Relaxed structures from a DFT study of an adlayer of atomic C on Si-terminated MnP-type RhSi(011) (axes b < a < c)

They can include metastable forms and reference structures, such as a clean host or a free molecule. Learned potentials proposed many of the starting structures, and made any amorphous part.

A slab (C8Rh48Si48), relaxed in rev-vdW-DF2 with the first 48 atoms held:
104
Lattice="13.2151 0 0 -5.5688 11.9845 0 0 0 22.5" pbc="T T F"
Si 12.645 1.027 6
Si 5.431 1.414 6
Si 7.949 4.023 6
Si 0.735 4.41 6
Si 3.253 7.019 6
Si 9.255 7.406 6
Si -1.443 10.016 6
Si 4.559 10.403 6
Rh 10.353 0.718 6.726
Rh 1.421 2.201 6.726
Rh 5.657 3.714 6.726
Rh 9.94 5.197 6.726
Rh 0.961 6.71 6.726
Rh 5.244 8.194 6.726
Rh -3.735 9.707 6.726
Rh 0.548 11.19 6.726
Rh 3.475 0.243 6.992
Rh 7.711 1.756 6.992
Rh -1.221 3.239 6.992
Rh 3.015 4.752 6.992
Rh 7.298 6.235 6.992
Rh -1.681 7.748 6.992
Rh 2.602 9.231 6.992
Rh 6.838 10.744 6.992
Si 3.701 2.543 7.718
Si 9.702 2.93 7.718
Si -0.995 5.539 7.718
Si 5.006 5.926 7.718
Si 7.524 8.535 7.718
Si 0.31 8.922 7.718
Si 2.828 11.531 7.718
Si -4.386 11.918 7.718
Si 0.161 2.173 8.795
Si 6.162 2.559 8.795
Si 8.68 5.169 8.795
Si 1.466 5.556 8.795
Si 3.984 8.165 8.795
Si -3.23 8.552 8.795
Si -0.712 11.161 8.795
Si 5.289 11.548 8.795
Rh 6.848 0.35 9.521
Rh 11.084 1.863 9.521
Rh 2.152 3.346 9.521
Rh 6.388 4.859 9.521
Rh -2.544 6.343 9.521
Rh 1.692 7.856 9.521
Rh 5.975 9.339 9.521
Rh -3.004 10.852 9.521
Rh 8.427 2.939 9.74
Rh -0.456 4.379 9.743
Rh 3.729 5.924 9.748
Rh 8.063 7.389 9.741
Rh -0.955 8.925 9.736
Rh 3.368 10.375 9.739
Rh 4.232 1.386 9.761
Rh 7.564 11.931 9.759
Si 9.118 0.73 10.439
Si 4.426 3.716 10.439
Si -0.276 6.712 10.443
Si 5.769 7.077 10.437
Si 8.246 9.705 10.44
Si 1.08 10.075 10.448
Si 1.953 1.057 10.515
Si 10.463 4.088 10.451
Si -2.438 9.708 11.616
Si 5.613 0.324 11.715
Si 11.605 0.737 11.695
Si 0.869 3.288 11.667
Si 6.89 3.749 11.684
Si 9.414 6.383 11.697
Si 2.181 6.702 11.686
Si 4.72 9.309 11.668
Rh 7.612 1.525 12.132
Rh 2.889 4.467 12.132
Rh 7.132 6.087 12.143
Rh -1.78 7.507 12.137
Rh 2.423 9.027 12.139
Rh 6.69 10.478 12.107
Rh 11.789 3.06 12.152
Rh 3.293 0.02 12.298
Rh 4.909 2.569 12.428
Rh 9.216 4.068 12.437
Rh 0.197 5.563 12.43
Rh 4.515 7.008 12.418
Rh -0.143 10.026 12.449
Rh 4.033 11.578 12.425
Rh 0.708 1.024 12.525
Rh 8.76 8.687 12.512
C -3.462 10.539 13.079
Si 2.626 2.075 13.406
Si 9.507 1.63 13.617
Si 4.878 4.666 13.565
Si -2.119 4.826 13.638
Si 0.132 7.606 13.623
Si 6.34 7.825 13.633
Si 1.75 10.787 13.637
C 7.208 9.394 13.828
C 8.148 0.402 13.898
C 10.564 3.078 13.921
C 5.931 6.073 13.942
C -1.239 6.397 13.908
C 1.215 9.037 13.929
C 3.516 3.527 13.983
Si -5.012 10.956 14.076

A slab (C12Rh48Si48), relaxed in rev-vdW-DF2 with the first 48 atoms held:
108
Lattice="13.2151 0 0 -5.5688 11.9845 0 0 0 22.5" pbc="T T F"
Si 12.645 1.027 6
Si 5.431 1.414 6
Si 7.949 4.023 6
Si 0.735 4.41 6
Si 3.253 7.019 6
Si 9.255 7.406 6
Si -1.443 10.016 6
Si 4.559 10.403 6
Rh 10.353 0.718 6.726
Rh 1.421 2.201 6.726
Rh 5.657 3.714 6.726
Rh 9.94 5.197 6.726
Rh 0.961 6.71 6.726
Rh 5.244 8.194 6.726
Rh -3.735 9.707 6.726
Rh 0.548 11.19 6.726
Rh 3.475 0.243 6.992
Rh 7.711 1.756 6.992
Rh -1.221 3.239 6.992
Rh 3.015 4.752 6.992
Rh 7.298 6.235 6.992
Rh -1.681 7.748 6.992
Rh 2.602 9.231 6.992
Rh 6.838 10.744 6.992
Si 3.701 2.543 7.718
Si 9.702 2.93 7.718
Si -0.995 5.539 7.718
Si 5.006 5.926 7.718
Si 7.524 8.535 7.718
Si 0.31 8.922 7.718
Si 2.828 11.531 7.718
Si -4.386 11.918 7.718
Si 0.161 2.173 8.795
Si 6.162 2.559 8.795
Si 8.68 5.169 8.795
Si 1.466 5.556 8.795
Si 3.984 8.165 8.795
Si -3.23 8.552 8.795
Si -0.712 11.161 8.795
Si 5.289 11.548 8.795
Rh 6.848 0.35 9.521
Rh 11.084 1.863 9.521
Rh 2.152 3.346 9.521
Rh 6.388 4.859 9.521
Rh -2.544 6.343 9.521
Rh 1.692 7.856 9.521
Rh 5.975 9.339 9.521
Rh -3.004 10.852 9.521
Rh 8.436 2.907 9.737
Rh -0.483 4.381 9.737
Rh -0.956 8.899 9.738
Rh 3.342 10.373 9.738
Rh 4.25 1.408 9.757
Rh 3.745 5.945 9.756
Rh 8.073 7.401 9.756
Rh 7.569 11.939 9.757
Si 9.167 0.671 10.543
Si 1.967 1.075 10.462
Si 4.405 3.734 10.46
Si 10.397 4.102 10.543
Si -0.226 6.663 10.544
Si 5.79 7.067 10.459
Si 8.228 9.727 10.46
Si 1.006 10.094 10.544
Si 0.844 3.354 11.543
Si 6.944 3.677 11.545
Si 4.669 9.342 11.548
Si -2.449 9.67 11.546
Si 5.728 0.456 11.685
Si 11.653 0.895 11.684
Si 9.552 6.448 11.685
Si 2.258 6.884 11.684
Rh 7.781 1.545 12.223
Rh -1.442 3.213 12.225
Rh -1.612 7.537 12.226
Rh 2.382 9.204 12.224
Rh 3.394 0.274 12.256
Rh 3.073 4.687 12.254
Rh 7.217 6.265 12.255
Rh 6.903 10.686 12.257
Rh 0.766 1.119 12.442
Rh 4.949 2.661 12.439
Rh 4.586 7.099 12.435
Rh 8.771 8.653 12.438
Rh 9.205 4.262 12.778
Rh 0.421 5.649 12.777
Rh -0.187 10.255 12.777
Rh 4.246 11.645 12.777
C 1.466 3.935 13.27
C 7.211 4.49 13.269
C 5.295 9.935 13.267
C -2.18 10.483 13.268
Si 9.592 1.763 13.81
Si -2.011 4.949 13.811
Si 0.203 7.753 13.809
Si 1.814 10.941 13.809
C 2.29 1.013 13.899
C 4.213 4.002 13.896
C 6.109 7.008 13.896
C 8.039 9.991 13.898
Si 2.733 2.84 14.048
Si 5.683 5.176 14.046
Si 6.555 8.834 14.046
Si -3.707 11.165 14.048
C 8.249 0.513 14.082
C 10.641 3.204 14.084
C -1.141 6.504 14.083
C 1.248 9.196 14.082

A slab (C12Rh48Si48), relaxed in rev-vdW-DF2 with the first 48 atoms held:
108
Lattice="13.2151 0 0 -5.5688 11.9845 0 0 0 22.5" pbc="T T F"
Si 12.645 1.027 6
Si 5.431 1.414 6
Si 7.949 4.023 6
Si 0.735 4.41 6
Si 3.253 7.019 6
Si 9.255 7.406 6
Si -1.443 10.016 6
Si 4.559 10.403 6
Rh 10.353 0.718 6.726
Rh 1.421 2.201 6.726
Rh 5.657 3.714 6.726
Rh 9.94 5.197 6.726
Rh 0.961 6.71 6.726
Rh 5.244 8.194 6.726
Rh -3.735 9.707 6.726
Rh 0.548 11.19 6.726
Rh 3.475 0.243 6.992
Rh 7.711 1.756 6.992
Rh -1.221 3.239 6.992
Rh 3.015 4.752 6.992
Rh 7.298 6.235 6.992
Rh -1.681 7.748 6.992
Rh 2.602 9.231 6.992
Rh 6.838 10.744 6.992
Si 3.701 2.543 7.718
Si 9.702 2.93 7.718
Si -0.995 5.539 7.718
Si 5.006 5.926 7.718
Si 7.524 8.535 7.718
Si 0.31 8.922 7.718
Si 2.828 11.531 7.718
Si -4.386 11.918 7.718
Si 0.161 2.173 8.795
Si 6.162 2.559 8.795
Si 8.68 5.169 8.795
Si 1.466 5.556 8.795
Si 3.984 8.165 8.795
Si -3.23 8.552 8.795
Si -0.712 11.161 8.795
Si 5.289 11.548 8.795
Rh 6.848 0.35 9.521
Rh 11.084 1.863 9.521
Rh 2.152 3.346 9.521
Rh 6.388 4.859 9.521
Rh -2.544 6.343 9.521
Rh 1.692 7.856 9.521
Rh 5.975 9.339 9.521
Rh -3.004 10.852 9.521
Rh 8.446 2.886 9.716
Rh -0.474 4.38 9.749
Rh -0.964 8.903 9.744
Rh 3.314 10.371 9.707
Rh 4.252 1.426 9.765
Rh 3.758 5.943 9.771
Rh 8.059 7.385 9.761
Rh 7.566 11.932 9.755
Si 8.237 9.725 10.445
Si 9.173 0.653 10.543
Si 1.982 1.062 10.478
Si 4.41 3.728 10.531
Si 10.406 4.092 10.543
Si -0.219 6.668 10.543
Si 5.759 7.087 10.503
Si 0.976 10.111 10.539
Si 7.048 3.708 11.47
Si 4.652 9.475 11.474
Si 0.85 3.311 11.569
Si -2.48 9.666 11.585
Si 5.748 0.522 11.688
Si 11.637 0.841 11.688
Si 9.508 6.41 11.686
Si 2.319 6.924 11.687
Rh 7.82 1.543 12.229
Rh -1.448 3.189 12.229
Rh -1.638 7.518 12.217
Rh 2.368 9.23 12.205
Rh 6.831 10.59 12.225
Rh 3.446 0.448 12.326
Rh 3.226 4.814 12.338
Rh 7.153 6.189 12.253
Rh 0.733 1.038 12.425
Rh 8.719 8.593 12.395
Rh 5.164 2.788 12.58
Rh 4.623 7.374 12.564
Rh 9.167 4.228 12.786
Rh 0.46 5.672 12.758
Rh -0.184 10.303 12.767
Rh 4.231 11.588 12.8
C 1.56 3.987 13.194
C -2.168 10.611 13.215
C 7.091 4.34 13.292
C 5.232 9.742 13.299
Si 9.625 1.719 13.83
Si -2.018 4.936 13.783
Si 0.18 7.776 13.774
Si 1.812 10.952 13.816
C 6.166 6.953 13.935
C 8.064 9.963 13.858
C 2.197 1.036 13.959
Si 2.716 2.817 14.016
C 4.179 3.988 14.024
Si -3.733 11.184 14.005
C 8.249 0.515 14.111
C 10.628 3.193 14.08
Si 5.644 5.15 14.089
C -1.119 6.478 14.053
Si 6.609 8.793 14.081
C 1.224 9.216 14.069

A slab (C12Rh48Si48), relaxed in rev-vdW-DF2 with the first 48 atoms held:
108
Lattice="13.2151 0 0 -5.5688 11.9845 0 0 0 22.5" pbc="T T F"
Si 12.645 1.027 6
Si 5.431 1.414 6
Si 7.949 4.023 6
Si 0.735 4.41 6
Si 3.253 7.019 6
Si 9.255 7.406 6
Si -1.443 10.016 6
Si 4.559 10.403 6
Rh 10.353 0.718 6.726
Rh 1.421 2.201 6.726
Rh 5.657 3.714 6.726
Rh 9.94 5.197 6.726
Rh 0.961 6.71 6.726
Rh 5.244 8.194 6.726
Rh -3.735 9.707 6.726
Rh 0.548 11.19 6.726
Rh 3.475 0.243 6.992
Rh 7.711 1.756 6.992
Rh -1.221 3.239 6.992
Rh 3.015 4.752 6.992
Rh 7.298 6.235 6.992
Rh -1.681 7.748 6.992
Rh 2.602 9.231 6.992
Rh 6.838 10.744 6.992
Si 3.701 2.543 7.718
Si 9.702 2.93 7.718
Si -0.995 5.539 7.718
Si 5.006 5.926 7.718
Si 7.524 8.535 7.718
Si 0.31 8.922 7.718
Si 2.828 11.531 7.718
Si -4.386 11.918 7.718
Si 0.161 2.173 8.795
Si 6.162 2.559 8.795
Si 8.68 5.169 8.795
Si 1.466 5.556 8.795
Si 3.984 8.165 8.795
Si -3.23 8.552 8.795
Si -0.712 11.161 8.795
Si 5.289 11.548 8.795
Rh 6.848 0.35 9.521
Rh 11.084 1.863 9.521
Rh 2.152 3.346 9.521
Rh 6.388 4.859 9.521
Rh -2.544 6.343 9.521
Rh 1.692 7.856 9.521
Rh 5.975 9.339 9.521
Rh -3.004 10.852 9.521
Rh 4.241 1.4 9.722
Rh 8.45 2.877 9.692
Rh -0.472 4.409 9.757
Rh 3.751 5.905 9.754
Rh 8.066 7.389 9.755
Rh -0.961 8.936 9.752
Rh 3.324 10.349 9.808
Rh 7.564 11.939 9.76
Si 5.788 7.077 10.45
Si 9.172 0.651 10.537
Si 1.98 1.075 10.459
Si 4.473 3.677 10.526
Si -0.289 6.725 10.469
Si 8.22 9.731 10.453
Si 10.399 4.097 10.551
Si 0.992 10.089 10.626
Si 7.16 3.774 11.458
Si 2.321 6.721 11.546
Si 4.591 9.268 11.627
Si -2.516 9.715 11.587
Si 5.76 0.581 11.671
Si 11.636 0.894 11.684
Si 0.919 3.442 11.653
Si 9.497 6.434 11.69
Rh 7.821 1.574 12.223
Rh -1.414 3.247 12.228
Rh 3.018 4.455 12.248
Rh 7.162 6.168 12.226
Rh -1.718 7.567 12.224
Rh 3.474 0.618 12.342
Rh 6.888 10.676 12.25
Rh 0.706 1.176 12.39
Rh 4.553 6.97 12.4
Rh 8.703 8.626 12.418
Rh 0.272 5.663 12.513
Rh 2.248 9.164 12.452
Rh 5.327 2.863 12.631
Rh 9.179 4.26 12.825
Rh -0.295 10.394 12.814
Rh 4.223 11.672 12.783
C 1.46 7.282 13.06
C -2.263 10.756 13.169
C 7.036 4.331 13.312
C 5.266 9.96 13.256
Si 3.068 2.585 13.71
Si -1.943 5.027 13.734
Si 1.808 11.215 13.737
Si 9.7 1.841 13.787
C 6.109 7.039 13.858
C 8.02 9.95 13.917
Si -3.878 11.259 13.907
C 2.006 1.114 14.008
C 4.169 4.076 13.98
C -1.103 6.629 13.99
Si 0.122 8.06 13.991
C 10.685 3.305 14.115
Si 5.651 5.243 14.133
Si 6.511 8.86 14.057
C 8.333 0.681 14.153
C 1.022 9.657 14.29

A slab (C12Rh48Si48), relaxed in rev-vdW-DF2 with the first 48 atoms held:
108
Lattice="13.2151 0 0 -5.5688 11.9845 0 0 0 22.5" pbc="T T F"
Si 12.645 1.027 6
Si 5.431 1.414 6
Si 7.949 4.023 6
Si 0.735 4.41 6
Si 3.253 7.019 6
Si 9.255 7.406 6
Si -1.443 10.016 6
Si 4.559 10.403 6
Rh 10.353 0.718 6.726
Rh 1.421 2.201 6.726
Rh 5.657 3.714 6.726
Rh 9.94 5.197 6.726
Rh 0.961 6.71 6.726
Rh 5.244 8.194 6.726
Rh -3.735 9.707 6.726
Rh 0.548 11.19 6.726
Rh 3.475 0.243 6.992
Rh 7.711 1.756 6.992
Rh -1.221 3.239 6.992
Rh 3.015 4.752 6.992
Rh 7.298 6.235 6.992
Rh -1.681 7.748 6.992
Rh 2.602 9.231 6.992
Rh 6.838 10.744 6.992
Si 3.701 2.543 7.718
Si 9.702 2.93 7.718
Si -0.995 5.539 7.718
Si 5.006 5.926 7.718
Si 7.524 8.535 7.718
Si 0.31 8.922 7.718
Si 2.828 11.531 7.718
Si -4.386 11.918 7.718
Si 0.161 2.173 8.795
Si 6.162 2.559 8.795
Si 8.68 5.169 8.795
Si 1.466 5.556 8.795
Si 3.984 8.165 8.795
Si -3.23 8.552 8.795
Si -0.712 11.161 8.795
Si 5.289 11.548 8.795
Rh 6.848 0.35 9.521
Rh 11.084 1.863 9.521
Rh 2.152 3.346 9.521
Rh 6.388 4.859 9.521
Rh -2.544 6.343 9.521
Rh 1.692 7.856 9.521
Rh 5.975 9.339 9.521
Rh -3.004 10.852 9.521
Rh 4.251 1.412 9.748
Rh 8.43 2.897 9.698
Rh -0.482 4.38 9.737
Rh -0.956 8.908 9.746
Rh 3.365 10.387 9.743
Rh 3.746 5.927 9.777
Rh 8.076 7.395 9.753
Rh 7.559 11.931 9.809
Si 9.115 0.719 10.437
Si 2.018 1.048 10.502
Si 4.465 3.693 10.531
Si 10.373 4.118 10.543
Si -0.241 6.67 10.541
Si 5.801 7.073 10.462
Si 8.178 9.75 10.507
Si 1.014 10.103 10.54
Si 7.14 3.792 11.492
Si 11.799 0.996 11.62
Si 0.823 3.263 11.564
Si -2.415 9.719 11.59
Si 5.821 0.592 11.694
Si 9.501 6.4 11.7
Si 2.258 6.826 11.668
Si 4.838 9.343 11.671
Rh -1.479 3.338 12.224
Rh -1.642 7.535 12.225
Rh 2.429 9.146 12.173
Rh 7.842 1.576 12.285
Rh 3.117 4.636 12.265
Rh 7.152 6.217 12.292
Rh 3.534 0.553 12.372
Rh 4.54 7.117 12.398
Rh 8.775 8.596 12.369
Rh 4.101 11.51 12.376
Rh 0.816 0.954 12.469
Rh 5.294 2.856 12.635
Rh 6.742 10.596 12.705
Rh 0.423 5.645 12.759
Rh -0.093 10.339 12.769
Rh 9.112 4.298 12.891
C 1.446 3.912 13.236
C -2.064 10.684 13.183
C 11.323 0.302 13.329
C 7.032 4.361 13.354
Si 0.233 7.792 13.734
Si 1.993 10.932 13.705
Si -2.026 4.978 13.849
Si 6.856 8.543 13.757
C 8.517 0.503 13.954
C 2.263 1.004 14.037
C 10.494 3.245 14.036
C 4.117 3.986 13.987
C 5.91 6.994 13.954
C 1.305 9.228 14.028
C 8.265 9.851 13.985
Si 10.107 1.461 14.11
Si 2.663 2.809 14.072
Si 5.553 5.179 14.086
C -1.103 6.525 14.06
Si -3.613 11.15 14.063

A slab (C16Rh48Si48), relaxed in rev-vdW-DF2 with the first 48 atoms held:
112
Lattice="13.2151 0 0 -5.5688 11.9845 0 0 0 22.5" pbc="T T F"
Si 12.645 1.027 6
Si 5.431 1.414 6
Si 7.949 4.023 6
Si 0.735 4.41 6
Si 3.253 7.019 6
Si 9.255 7.406 6
Si -1.443 10.016 6
Si 4.559 10.403 6
Rh 10.353 0.718 6.726
Rh 1.421 2.201 6.726
Rh 5.657 3.714 6.726
Rh 9.94 5.197 6.726
Rh 0.961 6.71 6.726
Rh 5.244 8.194 6.726
Rh -3.735 9.707 6.726
Rh 0.548 11.19 6.726
Rh 3.475 0.243 6.992
Rh 7.711 1.756 6.992
Rh -1.221 3.239 6.992
Rh 3.015 4.752 6.992
Rh 7.298 6.235 6.992
Rh -1.681 7.748 6.992
Rh 2.602 9.231 6.992
Rh 6.838 10.744 6.992
Si 3.701 2.543 7.718
Si 9.702 2.93 7.718
Si -0.995 5.539 7.718
Si 5.006 5.926 7.718
Si 7.524 8.535 7.718
Si 0.31 8.922 7.718
Si 2.828 11.531 7.718
Si -4.386 11.918 7.718
Si 0.161 2.173 8.795
Si 6.162 2.559 8.795
Si 8.68 5.169 8.795
Si 1.466 5.556 8.795
Si 3.984 8.165 8.795
Si -3.23 8.552 8.795
Si -0.712 11.161 8.795
Si 5.289 11.548 8.795
Rh 6.848 0.35 9.521
Rh 11.084 1.863 9.521
Rh 2.152 3.346 9.521
Rh 6.388 4.859 9.521
Rh -2.544 6.343 9.521
Rh 1.692 7.856 9.521
Rh 5.975 9.339 9.521
Rh -3.004 10.852 9.521
Rh 4.2 1.389 9.705
Rh 3.754 5.897 9.716
Rh 7.582 11.906 9.738
Rh 8.469 2.9 9.767
Rh -0.455 4.433 9.79
Rh 8.036 7.406 9.765
Rh -0.929 8.942 9.778
Rh 3.333 10.4 9.752
Si 1.894 1.083 10.591
Si 4.415 3.683 10.551
Si 5.671 7.142 10.606
Si 8.313 9.668 10.595
Si 9.145 0.687 10.659
Si 10.48 4.083 10.672
Si -0.23 6.741 10.673
Si 1.032 10.117 10.678
Si 11.718 0.837 11.502
Si 9.44 6.45 11.517
Si 5.667 0.736 11.557
Si 1.075 3.58 11.641
Si 7.204 3.895 11.558
Si 2.581 6.893 11.574
Si 4.81 9.675 11.553
Si -2.366 9.969 11.644
Rh 7.071 6.357 12.294
Rh 7.227 10.787 12.348
Rh 3.436 1.397 12.368
Rh 4.179 5.123 12.402
Rh 8.306 1.831 12.532
Rh -1.209 3.813 12.52
Rh -1.223 8.005 12.493
Rh 2.536 9.693 12.493
Rh 0.615 1.466 12.794
C 2.19 4.476 12.85
Rh 0.698 5.909 12.803
Rh 9.066 8.639 12.784
Rh -0.122 10.632 12.847
Rh 9.246 4.5 12.918
C -2.055 11.326 12.916
Rh 4.503 7.805 13.016
Rh 4.619 11.704 12.951
C 11.872 1.79 13.147
Rh 5.773 2.782 13.085
C -2.948 7.004 13.147
C 6.494 0.86 13.231
C 2.397 7.712 13.245
C 5.548 9.878 13.341
C 7.281 4.463 13.459
Si -3.621 11.641 13.877
Si 2.956 3.227 13.992
Si -1.806 5.792 13.991
Si 0.852 8.329 14.05
C 8.39 10.169 14.032
C 2.215 1.513 14.112
Si 10.339 2.285 14.053
C 6.203 7.191 14.1
Si 6.953 8.938 14.108
Si 2.131 11.757 14.089
C 4.579 4.087 14.213
C -0.389 6.979 14.208
C 1.327 10.104 14.227
C 9.122 0.902 14.311
C 10.764 4.07 14.283
Si 5.915 5.367 14.327

A slab (C16Rh48Si48), relaxed in rev-vdW-DF2 with the first 48 atoms held:
112
Lattice="13.2151 0 0 -5.5688 11.9845 0 0 0 22.5" pbc="T T F"
Si 12.645 1.027 6
Si 5.431 1.414 6
Si 7.949 4.023 6
Si 0.735 4.41 6
Si 3.253 7.019 6
Si 9.255 7.406 6
Si -1.443 10.016 6
Si 4.559 10.403 6
Rh 10.353 0.718 6.726
Rh 1.421 2.201 6.726
Rh 5.657 3.714 6.726
Rh 9.94 5.197 6.726
Rh 0.961 6.71 6.726
Rh 5.244 8.194 6.726
Rh -3.735 9.707 6.726
Rh 0.548 11.19 6.726
Rh 3.475 0.243 6.992
Rh 7.711 1.756 6.992
Rh -1.221 3.239 6.992
Rh 3.015 4.752 6.992
Rh 7.298 6.235 6.992
Rh -1.681 7.748 6.992
Rh 2.602 9.231 6.992
Rh 6.838 10.744 6.992
Si 3.701 2.543 7.718
Si 9.702 2.93 7.718
Si -0.995 5.539 7.718
Si 5.006 5.926 7.718
Si 7.524 8.535 7.718
Si 0.31 8.922 7.718
Si 2.828 11.531 7.718
Si -4.386 11.918 7.718
Si 0.161 2.173 8.795
Si 6.162 2.559 8.795
Si 8.68 5.169 8.795
Si 1.466 5.556 8.795
Si 3.984 8.165 8.795
Si -3.23 8.552 8.795
Si -0.712 11.161 8.795
Si 5.289 11.548 8.795
Rh 6.848 0.35 9.521
Rh 11.084 1.863 9.521
Rh 2.152 3.346 9.521
Rh 6.388 4.859 9.521
Rh -2.544 6.343 9.521
Rh 1.692 7.856 9.521
Rh 5.975 9.339 9.521
Rh -3.004 10.852 9.521
Rh 4.202 1.396 9.717
Rh 8.039 7.399 9.738
Rh 7.572 11.885 9.705
Rh 8.464 2.911 9.752
Rh -0.502 4.408 9.768
Rh 3.766 5.913 9.765
Rh -0.92 8.946 9.79
Rh 3.368 10.415 9.777
Si 1.915 1.061 10.551
Si 4.523 3.659 10.609
Si 5.702 7.117 10.596
Si 8.268 9.665 10.591
Si 9.179 0.703 10.678
Si 10.42 4.089 10.658
Si -0.276 6.731 10.67
Si 1.077 10.123 10.673
Si 9.475 6.484 11.504
Si 2.311 6.786 11.517
Si 5.601 0.754 11.574
Si 11.929 0.954 11.557
Si 0.933 3.678 11.558
Si 7.177 3.938 11.55
Si 4.906 9.546 11.643
Si -2.336 9.975 11.638
Rh 3.229 4.604 12.302
Rh 3.319 1.455 12.401
Rh 7.175 6.619 12.352
Rh 7.901 11.196 12.369
Rh 8.148 1.882 12.488
Rh -1.406 3.813 12.532
Rh -1.164 8.003 12.518
Rh 2.644 9.755 12.493
Rh 4.45 7.369 12.787
Rh 9.156 8.67 12.792
Rh -0.069 10.618 12.804
C -1.997 11.364 12.848
Rh 4.562 11.858 12.848
Rh 9.098 4.62 12.949
Rh 0.619 5.789 12.915
C 6.006 10.398 12.917
Rh 5.614 2.879 13.016
Rh 0.523 1.912 13.085
C -2.941 7.032 13.146
C 2.464 7.773 13.149
C 11.694 1.76 13.232
C 6.41 0.928 13.252
C 7.051 4.707 13.329
C 1.417 3.992 13.455
Si 6.951 9.107 13.875
C 6.123 7.396 14.039
Si 0.881 8.294 13.988
Si -3.451 11.53 13.993
Si 10.196 2.394 14.085
C 4.34 4.155 14.112
Si 5.602 5.576 14.101
Si -1.851 5.847 14.052
C -4.697 10.138 14.112
Si 2.059 11.775 14.053
C 9.037 0.968 14.223
C 2.208 1.378 14.213
C 1.361 10.079 14.206
Si 2.806 3.129 14.325
C 10.623 4.16 14.309
C -0.41 6.984 14.28

A slab (C16Rh48Si48), relaxed in rev-vdW-DF2 with the first 48 atoms held:
112
Lattice="13.2151 0 0 -5.5688 11.9845 0 0 0 22.5" pbc="T T F"
Si 12.645 1.027 6
Si 5.431 1.414 6
Si 7.949 4.023 6
Si 0.735 4.41 6
Si 3.253 7.019 6
Si 9.255 7.406 6
Si -1.443 10.016 6
Si 4.559 10.403 6
Rh 10.353 0.718 6.726
Rh 1.421 2.201 6.726
Rh 5.657 3.714 6.726
Rh 9.94 5.197 6.726
Rh 0.961 6.71 6.726
Rh 5.244 8.194 6.726
Rh -3.735 9.707 6.726
Rh 0.548 11.19 6.726
Rh 3.475 0.243 6.992
Rh 7.711 1.756 6.992
Rh -1.221 3.239 6.992
Rh 3.015 4.752 6.992
Rh 7.298 6.235 6.992
Rh -1.681 7.748 6.992
Rh 2.602 9.231 6.992
Rh 6.838 10.744 6.992
Si 3.701 2.543 7.718
Si 9.702 2.93 7.718
Si -0.995 5.539 7.718
Si 5.006 5.926 7.718
Si 7.524 8.535 7.718
Si 0.31 8.922 7.718
Si 2.828 11.531 7.718
Si -4.386 11.918 7.718
Si 0.161 2.173 8.795
Si 6.162 2.559 8.795
Si 8.68 5.169 8.795
Si 1.466 5.556 8.795
Si 3.984 8.165 8.795
Si -3.23 8.552 8.795
Si -0.712 11.161 8.795
Si 5.289 11.548 8.795
Rh 6.848 0.35 9.521
Rh 11.084 1.863 9.521
Rh 2.152 3.346 9.521
Rh 6.388 4.859 9.521
Rh -2.544 6.343 9.521
Rh 1.692 7.856 9.521
Rh 5.975 9.339 9.521
Rh -3.004 10.852 9.521
Rh 4.201 1.389 9.704
Rh 3.754 5.897 9.717
Rh 7.581 11.905 9.738
Rh 8.468 2.901 9.767
Rh -0.454 4.434 9.791
Rh 8.034 7.405 9.764
Rh -0.93 8.941 9.777
Rh 3.333 10.401 9.752
Si 4.415 3.682 10.55
Si 1.894 1.083 10.591
Si 5.673 7.141 10.609
Si 8.31 9.667 10.597
Si 9.146 0.686 10.658
Si 10.479 4.084 10.672
Si -0.229 6.74 10.673
Si 1.03 10.118 10.678
Si 11.718 0.84 11.505
Si 9.44 6.454 11.516
Si 5.668 0.732 11.557
Si 1.077 3.584 11.639
Si 7.204 3.898 11.559
Si 2.585 6.896 11.573
Si 4.808 9.666 11.55
Si -2.368 9.968 11.643
Rh 7.075 6.367 12.302
Rh 3.439 1.395 12.368
Rh 4.183 5.118 12.4
Rh 7.242 10.796 12.354
Rh 8.317 1.833 12.532
Rh -1.205 3.817 12.52
Rh -1.219 8.008 12.493
Rh 2.535 9.681 12.489
Rh 0.619 1.47 12.793
C 2.195 4.475 12.849
Rh 0.708 5.911 12.805
Rh 9.068 8.636 12.79
Rh -0.123 10.63 12.849
Rh 9.25 4.502 12.915
C -2.055 11.324 12.916
Rh 4.619 11.695 12.948
Rh 4.507 7.8 13.013
C 11.88 1.797 13.149
Rh 5.777 2.778 13.086
C -2.943 7.006 13.146
C 6.505 0.864 13.228
C 2.402 7.702 13.252
C 5.563 9.876 13.328
C 7.284 4.466 13.457
Si -3.623 11.639 13.875
Si 2.96 3.224 13.992
Si -1.802 5.793 13.987
C 8.389 10.167 14.039
C 2.219 1.51 14.112
Si 10.346 2.284 14.054
C 6.198 7.183 14.113
Si 0.859 8.327 14.055
Si 6.957 8.925 14.101
Si 2.137 11.754 14.084
C 4.581 4.081 14.213
C -0.387 6.98 14.207
C 1.331 10.102 14.223
C 9.129 0.9 14.308
C 10.765 4.07 14.281
Si 5.915 5.36 14.328
